Relaxed structures: amorphous SiO2/HfO2 with an oxide layer of 50% Tb and 50% Tl

Each slab has the added oxide between SiO2 below and HfO2 above. Learned potentials melted, quenched and relaxed it. DFT then relaxed only its middle, for up to 12 steps.

A slab (Hf24O104Si24Tb4Tl4), relaxed in r2SCAN:
160
Lattice="10.5 0 0 0 10.5 0 0 0 29" pbc="T T F"
O 3.448 8.718 5.163
O 0.634 7.739 5.317
O 6.03 9.548 5.292
O 8.596 8.468 5.651
O 4.009 0.845 5.759
O 7.993 0.663 5.924
Si 2.166 7.961 5.888
Si 4.506 9.771 5.874
O 9.42 3.087 6.042
O 9.349 5.873 6.134
O 2.666 6.396 6.115
Si 7.485 9.611 6.065
O 3.148 3.468 6.226
Si 9.773 7.464 6.207
O 10.472 0.589 6.308
Si 9.185 1.55 6.602
Si 3.411 1.947 6.821
Si 9.834 4.478 6.848
Si 2.521 4.906 6.823
O 0.948 4.583 6.997
O 1.863 9.152 7.003
Si 1.078 0.036 7.364
O 2.069 1.305 7.48
O 4.611 9.432 7.471
O 7.209 9.273 7.628
O 10.144 7.732 7.784
O 4.399 2.02 8.119
O 8.902 1.745 8.202
O 3.348 5.159 8.18
O 9.188 4.302 8.336
Si 5.838 8.989 8.426
O 0.243 10.16 8.704
O 5.655 7.423 8.815
Si 10.358 8.652 9.112
Si 9.135 2.96 9.23
Si 3.739 1.357 9.533
Si 3.108 5.913 9.644
O 3.241 7.567 9.607
O 3.187 10.283 9.702
O 5.999 9.796 9.845
O 2.48 2.317 9.854
O 9.017 8.539 10.02
O 10.493 3.075 10.1
O 1.031 8.343 10.149
O 7.945 2.765 10.301
Si 5.662 6.713 10.279
O 4.556 5.544 10.379
Si 2.583 8.859 10.421
O 1.875 5.429 10.514
O 4.843 1.751 10.65
O 7.079 5.989 10.66
Si 1.238 2.328 10.842
O 0.706 0.829 11.169
O 5.36 7.851 11.427
Si 6.03 9.33 11.408
Si 8.939 8.479 11.632
Si 8.061 2.728 11.911
O 2.729 8.991 11.999
O 7.501 9.06 12.031
Si 7.775 5.775 12.111
O 9.063 6.874 12.101
Si 5.183 1.583 12.211
O 1.528 3.089 12.222
O 8.593 4.303 12.224
Tb 0.6 5.123 12.252
O 9.98 9.442 12.412
O 5.438 10.465 12.394
Si 10.362 0.553 12.525
O 9.091 1.617 12.493
O 6.583 2.437 12.496
Tl 4.465 4.826 13.021
O 4.118 2.135 13.263
O 6.829 5.912 13.363
O 1.328 6.708 13.5
O 0.81 0.638 13.803
Tb 1.747 8.869 13.981
Tb 2.12 2.408 14.433
O 0.747 4.298 14.434
Tl 9.074 6.082 14.992
Tl 5.603 7.485 15.129
O 10.354 8.644 15.193
Hf 1.899 5.732 15.275
Tl 5.457 0.942 15.445
O 2.895 7.565 15.416
O 3.191 4.276 15.611
O 3.029 0.787 15.676
O 8.67 0.367 15.865
Si 9.189 9.347 16
O 7.943 8.267 16.142
O 1.665 5.822 17.289
O 1.834 2.527 17.509
O 1.696 9.622 17.535
O 4.429 9.632 17.549
O 4.405 2.471 17.624
O 7.144 2.622 17.593
O 4.342 5.889 17.642
O 7.083 5.881 17.64
Hf 2.954 0.743 17.674
O 9.654 2.679 17.684
O 9.569 5.922 17.702
Tb 3.031 7.804 17.659
O 9.458 9.403 17.695
Hf 8.468 1.048 17.787
Hf 3.14 4.157 17.797
Hf 8.318 7.522 18.035
Hf 8.266 4.251 18.172
O 6.83 0.496 18.865
Hf 5.684 2.452 19.14
O 6.752 7.909 19.131
Hf 0.572 2.528 19.168
Hf 0.523 5.969 19.167
Hf 5.609 5.98 19.154
Hf 0.503 9.524 19.166
Hf 5.479 9.524 19.233
O 1.681 4.29 19.341
O 1.51 7.71 19.287
O 1.604 0.777 19.391
O 9.566 0.786 19.537
O 4.343 0.777 19.645
O 4.348 4.185 19.579
O 6.839 4.222 19.552
O 4.321 7.733 19.634
O 9.611 4.268 19.691
O 9.53 7.712 19.656
O 0.229 2.503 21.302
O 5.478 2.493 21.303
O 0.231 5.991 21.297
O 5.48 5.995 21.3
O 0.231 9.494 21.301
O 5.481 9.489 21.302
O 2.953 2.493 21.496
O 8.201 2.498 21.494
O 2.955 5.992 21.493
O 8.204 5.995 21.49
O 2.955 9.492 21.493
O 8.206 9.498 21.496
Hf 4.07 0.742 21.787
Hf 9.319 0.748 21.786
Hf 4.07 4.244 21.786
Hf 9.322 4.246 21.784
Hf 4.073 7.742 21.786
Hf 9.322 7.744 21.781
Hf 1.485 2.494 22.885
Hf 6.735 2.495 22.886
Hf 1.486 5.992 22.882
Hf 6.738 5.993 22.884
Hf 1.486 9.491 22.884
Hf 6.736 9.492 22.885
O 0.192 0.75 23.255
O 2.632 0.741 23.309
O 5.442 0.743 23.256
O 7.883 0.746 23.311
O 0.194 4.25 23.259
O 2.635 4.243 23.31
O 5.445 4.247 23.256
O 7.886 4.245 23.309
O 0.194 7.743 23.253
O 2.635 7.742 23.31
O 5.445 7.744 23.26
O 7.886 7.743 23.306

A slab (Hf24O104Si24Tb4Tl4), relaxed in r2SCAN:
160
Lattice="10.5 0 0 0 10.5 0 0 0 29" pbc="T T F"
O 6.463 9.793 5.338
O 0.962 0.732 5.392
O 8.982 10.395 5.399
O 3.79 0.089 5.62
O 9.45 2.54 5.64
O 8.366 7.775 5.576
O 7.145 3.904 5.719
O 9.337 5.275 5.949
Si 7.912 9.303 5.917
Si 9.97 1.032 5.999
O 4.889 5.607 6.022
O 4.597 8.189 6.066
Si 5.062 9.721 6.176
Si 2.286 0.317 6.256
O 4.737 3.018 6.262
Si 8.681 3.822 6.287
Si 5.747 4.28 6.454
Si 9.066 6.73 6.631
Si 4.341 6.861 6.927
O 0.046 7.358 6.961
O 1.889 9.407 6.967
O 2.49 1.681 7.129
O 2.732 6.909 7.273
Si 3.699 2.698 7.452
Si 1.471 7.931 7.525
O 9.979 0.842 7.615
O 7.829 9.237 7.551
O 5.452 10.163 7.715
O 8.748 3.639 7.907
O 8.011 6.479 7.891
O 3.157 4.156 7.992
O 6.177 4.528 8.005
O 5.326 6.929 8.237
O 0.675 4.201 8.631
Si 6.609 5.971 8.611
Si 6.807 9.943 8.605
O 4.516 2.015 8.671
O 7.784 0.638 9.142
Si 9.438 0.706 9.146
O 1.362 8.106 9.089
Si 9.731 3.692 9.22
Si 2.14 4.42 9.257
O 9.901 2.122 9.778
O 6.126 9.238 9.919
Si 4.262 2.8 10.113
O 2.16 5.817 10.106
O 9.97 9.999 10.13
O 5.035 4.199 10.182
O 6.856 5.921 10.207
O 2.646 3.2 10.265
Si 2.146 7.441 10.325
O 3.701 7.89 10.393
O 9.393 4.481 10.538
Si 4.869 8.913 10.934
Si 5.991 4.942 11.247
O 4.854 2.063 11.4
O 3.986 10.199 11.357
O 1.133 8.101 11.458
Si 0.328 9.565 11.492
O 1.447 0.241 11.603
Tl 8.944 6.46 11.906
Tl 7.723 1.597 11.986
O 4.977 5.882 12.072
Tl 0.419 2.953 12.196
O 6.893 4.096 12.264
O 5.604 8.378 12.267
Si 2.824 10.496 12.465
O 9.914 9.589 12.819
Si 4.589 2.15 13.022
Si 5.414 7.016 13.147
O 3.13 1.434 13.166
O 2.65 9.437 13.607
O 5.833 1.369 13.676
O 4.394 3.584 13.712
O 6.837 6.552 13.771
O 4.24 7.104 14.224
O 8.92 1.071 14.394
Si 9.451 10.028 14.371
Tb 6.266 4.274 14.539
O 8.066 9.23 14.714
Tb 3.415 8.584 15.386
Tb 6.886 0.614 15.452
Tl 2.485 3.103 15.45
O 0.077 9.677 15.502
Tb 7.48 7.405 15.818
O 5.839 5.763 16.04
O 5.394 9.335 15.995
O 9.232 6.145 16.075
O 6.114 2.739 16.158
O 1.24 0.901 17.496
O 1.08 4.184 17.501
O 0.874 7.632 17.539
O 8.725 8.478 17.462
Hf 10.487 9.589 17.541
O 9.18 0.821 17.616
O 3.81 4.141 17.559
O 3.678 7.748 17.56
O 6.477 0.599 17.669
O 3.999 0.778 17.72
O 9.076 3.943 17.663
Hf 10.289 5.814 17.651
Hf 4.946 5.946 17.753
Hf 10.481 2.436 18.04
Hf 5.284 2.504 17.977
O 6.31 7.503 18.068
Hf 5.232 9.477 18.079
O 6.19 4.633 18.556
Hf 2.564 0.751 19.148
O 1.414 9.513 19.142
Hf 7.887 0.679 19.187
Hf 7.912 4.081 19.242
Hf 2.507 4.248 19.187
Hf 2.339 7.679 19.152
Hf 7.942 7.971 19.209
O 6.751 2.38 19.373
O 1.304 5.921 19.376
O 8.916 6.048 19.363
O 1.401 2.506 19.478
O 3.861 5.989 19.613
O 3.891 9.468 19.642
O 6.668 9.527 19.555
O 9.249 2.413 19.703
O 3.932 2.539 19.659
O 9.264 9.535 19.671
O 2.778 0.744 21.323
O 8.031 0.75 21.309
O 2.779 4.233 21.33
O 8.031 4.245 21.309
O 2.781 7.732 21.323
O 8.033 7.743 21.307
O 0.056 0.746 21.519
O 5.301 0.746 21.507
O 0.057 4.244 21.522
O 5.303 4.244 21.513
O 0.059 7.746 21.514
O 5.305 7.742 21.503
Hf 4.184 2.494 21.809
Hf 9.44 2.496 21.801
Hf 4.186 5.992 21.808
Hf 9.442 5.996 21.797
Hf 4.188 9.492 21.8
Hf 9.443 9.495 21.798
Hf 1.524 0.742 22.91
Hf 6.772 0.746 22.892
Hf 1.522 4.241 22.914
Hf 6.775 4.246 22.894
Hf 1.523 7.741 22.908
Hf 6.774 7.745 22.889
O 0.371 2.493 23.338
O 2.815 2.486 23.287
O 5.623 2.495 23.328
O 8.062 2.499 23.266
O 0.371 5.996 23.334
O 2.814 5.99 23.282
O 5.624 5.999 23.328
O 8.063 5.999 23.261
O 0.372 9.493 23.336
O 2.815 9.487 23.271
O 5.623 9.495 23.322
O 8.062 9.496 23.259

A slab (Hf24O104Si24Tb4Tl4), relaxed in r2SCAN:
160
Lattice="10.5 0 0 0 10.5 0 0 0 29" pbc="T T F"
O 3.967 4.629 5.045
O 3.258 1.998 5.28
O 1.226 3.705 5.336
O 4.621 7.228 5.378
Si 2.859 3.557 5.64
O 6.643 5.344 5.708
Si 5.016 5.669 5.792
O 6.356 9.007 6.042
O 9.648 1.973 6.108
O 9.304 4.615 6.088
O 8.404 7.239 6.146
O 3.869 9.921 6.097
Si 10.417 3.417 6.319
Si 4.815 8.59 6.312
O 8.76 9.915 6.269
Si 3.644 0.997 6.527
Si 8.084 5.656 6.473
Si 7.81 8.662 6.674
Si 8.967 0.831 7.057
O 5.014 1.647 7.115
O 2.965 3.715 7.251
O 4.716 5.544 7.37
O 7.546 1.38 7.615
O 2.458 1.23 7.669
O 0.539 3.223 7.837
O 4.599 8.04 7.841
O 2.336 6.853 8.025
O 8.011 5.58 8.101
Si 2.073 2.758 8.203
Si 6.07 1.26 8.262
Si 3.93 6.607 8.267
O 7.625 8.585 8.307
O 9.85 0.458 8.351
O 5.637 10.237 8.631
O 10.43 6.488 8.825
O 0.984 8.976 8.917
Si 1.22 7.373 9.117
Si 9.068 5.745 9.32
Si 6.67 9.268 9.418
Si 0.124 10.175 9.548
O 6.122 2.202 9.576
O 9.529 4.244 9.706
O 2.225 2.908 9.801
O 4.263 6.251 9.787
O 6.068 8.053 10.231
O 1.245 0.566 10.326
O 7.213 10.236 10.58
O 8.355 6.366 10.665
O 1.526 7.005 10.675
O 9.69 9.519 10.691
Si 4.941 7.218 10.9
Si 1.53 2.026 11.001
Si 6.417 2.681 11.094
Si 9.468 3.738 11.226
O 5.238 3.772 11.325
O 7.913 3.263 11.434
O 0.07 2.592 11.454
O 3.681 8.034 11.522
O 5.535 6.254 12.041
Si 2.465 6.943 11.994
O 6.303 1.501 12.211
O 2.499 1.796 12.25
O 9.849 4.989 12.209
O 3.104 5.42 12.172
Si 6.78 10.415 12.162
Si 4.673 4.904 12.335
Si 8.755 6.24 12.281
Si 9.598 9.337 12.318
O 9.364 7.726 12.636
O 5.624 9.557 12.815
Tb 2.591 9.925 12.797
O 8.258 10.139 12.869
O 0.412 9.919 13.009
O 1.973 7.684 13.295
O 7.789 5.753 13.47
O 4.851 4.311 13.806
Tb 3.244 2.731 14.332
O 3.106 0.523 14.516
Tl 5.956 7.637 14.523
Tb 6.96 4.126 14.829
Tl 0.038 7.005 15.155
Tl 7.476 0.138 15.575
Tl 0.341 0.6 15.575
O 4.88 2.432 15.871
O 1.841 3.175 15.87
O 8.541 3.215 15.999
O 8.769 8.699 16.222
Tb 3.931 0.324 16.485
O 5.293 9.134 16.478
O 6.221 4.793 16.665
O 2.081 9.706 16.935
Hf 5.115 3.544 17.611
O 3.398 4.706 17.744
Hf 1.723 3.48 17.801
O 10.456 4.552 17.828
Hf 8.884 3.206 17.888
O 0.042 1.981 18.005
O 3.316 2.029 18.012
O 0.039 7.214 18.037
O 6.867 2.343 18.15
O 6.971 7.144 18.077
Hf 8.721 8.345 18.107
O 3.471 7.568 18.277
Hf 5.4 8.463 18.314
Hf 1.575 8.592 18.464
O 10.144 9.669 18.721
O 7.258 9.684 18.769
O 4.788 10.311 18.891
O 8.5 4.664 19.364
O 5.293 4.781 19.425
Hf 10.459 5.821 19.528
Hf 3.455 5.911 19.509
Hf 6.802 0.961 19.586
O 1.732 4.789 19.611
Hf 0.111 0.828 19.671
Hf 3.392 1.003 19.733
Hf 6.946 5.913 19.685
O 1.909 10.105 19.749
O 8.707 1.708 19.994
O 1.67 2.119 20.137
O 1.646 7.239 20.122
O 8.739 7.186 20.086
O 5.261 7.295 20.135
O 5.153 2.005 20.197
O 3.448 0.817 21.772
O 6.944 0.819 21.77
O 10.443 0.817 21.767
O 3.447 6.067 21.77
O 6.94 6.068 21.772
O 10.445 6.066 21.767
O 3.448 3.344 21.963
O 6.942 3.345 21.964
O 10.447 3.342 21.962
O 3.448 8.594 21.963
O 6.943 8.596 21.962
O 10.445 8.594 21.962
Hf 1.696 7.479 22.249
Hf 1.697 2.228 22.25
Hf 5.195 2.227 22.254
Hf 8.694 2.228 22.252
Hf 5.196 7.477 22.253
Hf 8.694 7.479 22.252
Hf 3.447 4.814 23.354
Hf 6.944 4.813 23.356
Hf 10.447 4.814 23.351
Hf 3.448 10.063 23.354
Hf 6.946 10.065 23.354
Hf 10.446 10.066 23.352
O 1.692 0.859 23.724
O 5.199 0.858 23.73
O 8.698 0.858 23.727
O 1.693 6.108 23.721
O 5.195 6.107 23.728
O 8.697 6.105 23.722
O 1.699 3.666 23.777
O 5.194 3.663 23.785
O 8.695 3.664 23.778
O 1.698 8.918 23.776
O 5.196 8.915 23.781
O 8.695 8.916 23.778

A slab (Hf24O104Si24Tb4Tl4), relaxed in r2SCAN:
160
Lattice="10.5 0 0 0 10.5 0 0 0 30" pbc="T T F"
O 2.502 4.258 5.471
O 5.231 5.897 5.693
O 10.445 3.09 5.889
Si 3.899 4.96 6.121
O 7.493 2.953 6.315
O 7.966 6.501 6.35
O 4.702 3.563 6.448
Si 1.437 3.488 6.484
Si 9.06 3.06 6.83
Si 6.396 6.218 6.837
O 0.376 6.528 6.863
O 2.119 2.193 7.148
O 3.147 6.063 7.093
Si 6.14 3.351 7.197
Si 9.309 6.097 7.233
O 9.16 4.525 7.474
O 5.918 7.503 7.693
O 1.319 4.409 7.844
O 6.425 4.864 7.774
Si 1.668 5.991 7.784
O 9.197 1.808 7.863
O 5.834 2.175 8.267
O 5.696 10.062 8.431
O 3.481 0.656 8.513
Si 2.323 1.757 8.701
O 9.209 6.753 8.681
Si 5.029 0.92 8.931
Si 6.169 8.598 8.852
O 7.749 8.847 9.044
O 0.892 1.212 9.222
Si 9.854 1.72 9.346
O 1.892 6.64 9.263
O 2.9 2.802 9.825
Si 8.768 7.824 9.754
O 9.895 3.224 9.942
O 5.366 8.175 10.208
O 10.025 8.677 10.229
O 9.259 0.7 10.458
O 4.882 1.249 10.537
Si 2.072 6.277 10.825
O 8.072 7.101 11.009
Si 3.743 2.268 11.139
O 0.863 5.244 11.075
O 6.24 5.256 11.208
O 3.538 5.707 11.228
Si 9.951 9.934 11.241
Si 10.276 4.085 11.25
O 8.864 4.7 11.73
Si 5.105 8.795 11.691
O 0.989 10.091 11.693
Si 7.66 5.767 11.814
O 1.805 7.567 11.752
O 3.619 9.458 11.756
O 4.53 3.428 11.902
Si 4.82 5.009 11.993
O 6.356 9.794 11.993
O 2.664 1.67 12.21
Si 2.114 9.074 12.3
O 0.401 3.134 12.38
O 8.983 9.573 12.494
O 5.138 7.728 12.899
Si 1.503 2.288 13.22
Si 7.49 9.668 13.162
O 7.461 6.125 13.373
O 5.045 5.45 13.532
O 2.014 9.079 13.899
Tl 8.314 2.705 13.992
Si 6.088 6.845 13.974
O 0.614 1.27 14.054
O 7.453 0.418 14.16
O 2.364 3.257 14.224
O 7.15 8.45 14.213
Tl 2.642 6.348 14.467
Tl 4.442 0.019 14.644
O 4.76 2.715 15.438
Tb 0.852 10.187 15.47
Si 3.171 2.862 15.605
O 5.829 6.781 15.573
O 2.605 1.39 16.098
Tb 7.503 9.877 16.177
Tl 9.219 6.774 16.265
O 8.208 1.661 16.377
O 10.172 4.076 16.578
O 2.764 4.023 16.673
O 9.585 9.448 16.71
O 1.28 6.727 16.753
O 2.309 9.379 16.862
Tb 6.111 2.513 17.137
O 5.831 0.284 17.226
Hf 9.645 2.408 17.512
Hf 1.265 4.87 17.574
Hf 5.87 6.431 17.592
O 0.524 0.857 17.704
O 6.7 4.595 17.677
O 3.974 6.582 17.899
O 6.656 8.287 17.975
Hf 2.73 0.58 18.052
Hf 2.448 7.806 18.114
O 4.168 2.083 18.388
O 8.021 2.493 18.83
O 0.502 3.424 18.84
O 9.343 7.652 18.756
Hf 9.924 9.656 18.786
O 3.783 9.473 18.856
Hf 5.731 9.836 19.058
O 1.503 6.105 19.242
O 7.942 10.134 19.218
O 1.157 8.733 19.443
O 6.494 6.312 19.61
Tb 7.597 4.5 19.898
O 2.352 1.082 19.966
O 9.962 0.787 20.137
O 5.916 1.01 20.25
Hf 7.712 7.746 20.196
Hf 4.237 2.372 20.385
Hf 0.17 7.061 20.396
Hf 8.02 1.36 20.497
Hf 0.802 2.326 20.457
O 9.04 6.027 20.642
O 5.803 3.573 20.817
O 6.113 8.819 20.81
O 9.312 3.15 20.942
O 2.521 3.446 20.892
O 9.467 8.736 20.933
O 0.671 2.21 22.498
O 4.168 2.21 22.498
O 7.671 2.213 22.497
O 0.672 7.461 22.5
O 4.17 7.461 22.501
O 7.674 7.462 22.5
O 0.677 4.738 22.695
O 4.175 4.737 22.694
O 7.676 4.739 22.692
O 0.675 9.986 22.694
O 4.174 9.986 22.694
O 7.675 9.988 22.692
Hf 2.425 3.622 22.984
Hf 5.926 3.623 22.982
Hf 9.425 3.624 22.982
Hf 2.424 8.873 22.986
Hf 5.925 8.874 22.983
Hf 9.424 8.874 22.984
Hf 0.675 0.959 24.082
Hf 4.176 0.959 24.083
Hf 7.676 0.96 24.081
Hf 0.677 6.209 24.085
Hf 4.177 6.207 24.085
Hf 7.677 6.208 24.084
O 2.421 2.252 24.457
O 5.922 2.253 24.453
O 9.422 2.253 24.454
O 2.428 5.06 24.509
O 5.928 5.062 24.508
O 9.426 5.062 24.508
O 2.422 7.502 24.46
O 5.923 7.503 24.456
O 9.425 7.503 24.458
O 2.426 10.311 24.508
O 5.927 10.312 24.507
O 9.425 10.312 24.508

A slab (Hf24O104Si24Tb4Tl4), relaxed in r2SCAN:
160
Lattice="10.5 0 0 0 10.5 0 0 0 29" pbc="T T F"
O 4.016 4.548 5.212
O 1.372 5.433 5.331
O 9.2 5.596 5.284
O 5.059 8.904 5.292
O 6.581 5.103 5.418
O 3.246 7.139 5.391
O 7.426 7.683 5.457
O 7.062 10.428 5.53
O 5.934 2.507 5.575
O 8.515 2.015 5.679
O 2.529 9.743 5.67
Si 2.9 5.617 5.799
O 0.161 3.307 5.851
Si 5.436 4.038 5.883
Si 7.759 6.128 5.866
O 0.315 0.647 5.981
Si 0.003 4.905 6.005
Si 3.629 8.592 5.963
Si 6.535 8.962 5.958
Si 7.073 1.446 6.109
Si 9.963 1.967 6.381
Si 1.467 10.311 6.755
O 2.956 5.472 7.424
O 5.168 4.098 7.498
O 7.894 6.068 7.477
O 0.84 8.974 7.473
O 10.377 5.223 7.604
O 3.792 8.636 7.599
O 6.391 8.9 7.598
O 7.075 1.338 7.728
O 2.117 0.875 7.828
O 9.82 1.981 8.001
O 5.305 6.587 7.958
Si 4.356 5.309 8.223
O 4.625 1.343 8.307
Si 5.158 8.145 8.34
Si 9.157 5.873 8.456
Si 10.404 8.8 8.789
O 9.316 10.001 8.811
O 9.684 7.364 8.867
Si 3.139 1.235 9.023
Si 6.206 1.569 9.024
Si 9.165 1.056 9.283
O 2.756 2.682 9.731
O 5.88 2.895 9.828
O 4.337 5.061 9.806
O 8.544 5.193 9.787
O 7.602 1.147 9.915
O 5.183 8.332 9.931
O 0.875 8.951 10.044
O 3.067 0.049 10.13
O 10.161 1.372 10.535
Si 5.217 4.023 10.689
Si 2.071 9.531 10.957
Si 7.747 5.664 11.124
O 7.26 7.231 11.097
Si 2.555 3.441 11.19
O 6.404 4.783 11.423
O 2.179 4.989 11.376
Si 5.839 8.061 11.402
O 2.806 8.267 11.571
O 4.171 3.409 11.797
Si 0.414 1.328 11.995
O 6.103 9.541 12.039
O 1.56 2.529 12.051
O 1.324 10.455 12.076
O 8.721 5.304 12.338
Hf 3.036 6.473 12.518
O 5.045 7.142 12.475
Tl 9.275 8.8 12.723
O 10.008 1.488 13.278
Si 6.067 10.286 13.525
O 5.814 1.384 13.654
Si 8.332 5.466 13.918
O 1.912 7.09 13.932
Tb 5.207 3.583 14.072
O 3.598 5.147 14.088
O 6.771 5.119 14.263
O 8.453 7.047 14.28
O 7.402 9.738 14.306
O 4.958 9.611 14.541
Tl 0.717 3.088 14.766
O 9.426 4.738 14.845
Tb 6.189 7.59 14.93
Tl 2.262 9.575 14.947
Tl 9.154 0.542 15.595
Hf 2.686 6.269 15.68
O 4.306 2.749 15.892
O 4.236 7.271 15.898
Tb 5.533 0.848 16.136
O 7.273 2.123 16.226
Tb 9.444 6.32 16.422
O 1.043 7.369 16.402
O 7.491 7.337 16.668
O 2.631 4.978 17.387
O 8.819 4.429 17.691
O 6.103 9.907 17.731
Hf 3.999 3.438 17.772
O 5.826 4.504 17.838
O 1.929 9.956 17.757
Hf 7.336 3.066 17.969
O 9.286 9.147 18.117
O 5.423 1.962 18.278
Hf 0.856 8.352 18.269
Hf 7.191 8.257 18.388
O 10.384 6.478 18.532
O 2.808 2.233 18.681
O 5.444 7.383 18.831
O 7.801 1.479 19.127
O 0.244 1.415 19.247
O 2.286 7.35 19.215
Hf 2.083 0.559 19.408
Hf 2.11 5.479 19.405
Hf 9.315 0.177 19.528
Hf 5.805 0.383 19.491
Hf 9.218 5.222 19.526
Hf 5.876 5.663 19.529
O 7.77 6.661 19.52
O 3.971 4.628 19.808
O 3.999 10.185 19.928
O 7.425 4.153 19.984
O 0.517 4.391 20.042
O 7.386 9.575 20.048
O 0.55 9.462 20.052
O 2.236 5.554 21.647
O 5.738 5.555 21.646
O 9.236 5.554 21.645
O 2.235 0.306 21.658
O 5.737 0.305 21.656
O 9.234 0.305 21.661
O 2.236 3.025 21.846
O 5.733 3.026 21.846
O 9.234 3.026 21.847
O 5.734 8.278 21.85
O 2.236 8.28 21.851
O 9.236 8.279 21.851
Hf 0.486 4.14 22.128
Hf 3.985 4.139 22.13
Hf 7.484 4.141 22.128
Hf 0.486 9.393 22.143
Hf 3.986 9.392 22.141
Hf 7.485 9.393 22.142
Hf 2.235 1.556 23.241
Hf 5.735 1.554 23.24
Hf 9.234 1.558 23.242
Hf 2.235 6.801 23.233
Hf 5.734 6.801 23.233
Hf 9.235 6.8 23.233
O 0.486 0.26 23.618
O 3.989 0.258 23.615
O 7.483 0.259 23.617
O 0.485 5.505 23.603
O 3.986 5.505 23.603
O 7.488 5.506 23.603
O 0.485 2.702 23.657
O 3.983 2.7 23.661
O 7.483 2.702 23.659
O 0.485 7.946 23.662
O 3.984 7.946 23.663
O 7.483 7.946 23.661

A slab (Hf24O104Si24Tb4Tl4), relaxed in r2SCAN:
160
Lattice="10.5 0 0 0 10.5 0 0 0 29" pbc="T T F"
O 4.233 2.712 5.331
O 6.726 3.791 5.261
O 1.91 1.123 5.72
O 9.252 4.657 5.757
Si 5.255 3.833 5.946
O 4.84 5.424 5.925
O 0.233 6.815 6.074
O 0.331 9.541 6.096
Si 3.357 1.663 6.247
Si 7.985 3.82 6.289
O 4.16 0.255 6.475
O 8.543 8.26 6.55
O 8.288 2.269 6.607
Si 10.364 5.351 6.712
Si 10.164 8.204 6.709
Si 1.011 0.326 6.822
O 1.026 4.237 6.855
O 6.202 9.382 6.949
O 4.175 7.852 7.081
Si 4.406 6.244 7.291
Si 4.647 9.438 7.328
O 10.489 1.35 7.527
O 2.946 2.609 7.528
O 5.408 3.419 7.543
Si 7.622 9.087 7.603
O 7.623 4.59 7.679
O 3.037 5.492 7.681
Si 8.918 1.454 7.846
Si 2.288 4.052 7.856
O 8.337 10.475 7.939
O 1.908 10.267 8.046
O 9.9 5.67 8.245
O 10.433 8.205 8.323
Si 6.268 4.406 8.532
O 5.475 5.844 8.499
O 4.267 9.809 8.869
O 7.386 8.302 8.988
O 8.599 2.178 9.243
Si 10.288 6.881 9.251
O 1.924 3.945 9.406
Si 2.834 10.335 9.422
O 6.404 3.541 9.881
O 1.098 6.415 10.011
O 3.251 1.25 10.165
Si 7.811 2.912 10.442
O 9.307 7.385 10.444
Si 7.787 7.956 10.524
Si 1.666 5.006 10.593
O 2.22 9.461 10.674
O 8.502 4.271 11
O 3.042 5.6 11.226
O 5.586 0.534 11.306
O 7.083 6.659 11.273
O 7.633 9.362 11.353
Si 4.183 1.319 11.518
O 7.783 1.69 11.496
O 0.77 4.241 11.644
Tl 0.258 1.724 11.714
Si 7.051 0.293 11.976
O 4.386 2.879 11.965
Si 7.756 5.319 12.037
Si 2.603 9.41 12.296
O 3.477 7.99 12.478
O 3.459 0.299 12.591
O 6.527 4.384 12.643
Si 3.124 6.37 12.643
Si 4.993 4 13.022
O 8.773 5.727 13.201
O 4.363 5.507 13.291
O 1.46 9.493 13.415
O 7.192 0.245 13.569
O 9.386 2.726 13.638
O 1.841 6.246 13.614
Tl 9.702 8.284 13.668
Tb 0.274 4.349 13.77
O 2.128 3.16 14.264
Tl 5.604 8.229 14.313
O 4.863 3.235 14.449
Tb 8.367 1.574 14.973
Si 3.383 3.103 15.238
Tl 7.608 5.256 15.368
Tb 1.638 10.237 15.639
O 10.242 0.89 15.786
O 10.387 5.124 15.801
Tb 1.974 6.624 15.827
O 3.68 8.176 15.777
O 0.485 8.317 15.952
O 3.463 1.691 16.077
O 3.381 4.386 16.268
O 8.298 2.589 17.111
O 5.862 6.527 17.52
O 8.689 6.646 17.491
O 3.255 10.024 17.541
O 5.819 10.014 17.504
O 8.628 9.956 17.53
O 5.526 3.019 17.62
O 0.472 3.029 17.703
Hf 9.955 4.889 17.729
O 3.345 6.544 17.698
Hf 4.448 8.31 17.744
Hf 4.568 1.144 17.762
Hf 9.793 1.239 17.832
O 0.746 6.499 17.768
Hf 9.902 8.32 17.831
O 0.686 10.117 17.752
Hf 4.607 4.895 17.872
Hf 7.136 2.938 18.98
O 8.281 4.641 18.962
O 3.071 1.49 19.081
Hf 7.242 6.552 19.055
Hf 7.214 9.964 19.083
Hf 1.757 3.043 19.232
O 3.089 4.589 19.191
Hf 2.009 10.074 19.206
O 8.317 1.281 19.323
Hf 2.035 6.531 19.262
O 3.128 8.327 19.37
O 8.367 8.263 19.37
O 5.781 1.219 19.524
O 5.827 8.263 19.502
O 0.559 1.283 19.636
O 0.548 4.81 19.613
O 5.829 4.807 19.569
O 0.6 8.291 19.574
O 1.712 3.032 21.258
O 6.962 3.034 21.257
O 1.709 6.522 21.259
O 6.961 6.524 21.259
O 1.708 10.023 21.255
O 6.958 10.028 21.254
O 9.681 10.026 21.446
O 4.434 3.024 21.458
O 9.683 3.026 21.452
O 4.432 6.522 21.458
O 9.682 6.525 21.455
O 4.429 10.02 21.452
Hf 0.295 1.276 21.737
Hf 5.543 1.272 21.739
Hf 0.298 4.775 21.742
Hf 5.549 4.774 21.745
Hf 0.295 8.275 21.738
Hf 5.544 8.272 21.741
Hf 2.96 3.022 22.845
Hf 8.21 3.024 22.841
Hf 2.958 6.519 22.846
Hf 8.21 6.525 22.844
Hf 2.957 10.018 22.842
Hf 8.209 10.024 22.837
O 1.661 1.276 23.211
O 6.913 1.278 23.211
O 1.665 4.774 23.219
O 6.916 4.777 23.221
O 1.661 8.271 23.214
O 6.913 8.279 23.212
O 4.102 1.267 23.265
O 9.354 1.272 23.262
O 4.108 4.77 23.271
O 9.357 4.773 23.265
O 4.103 8.272 23.269
O 9.354 8.278 23.263
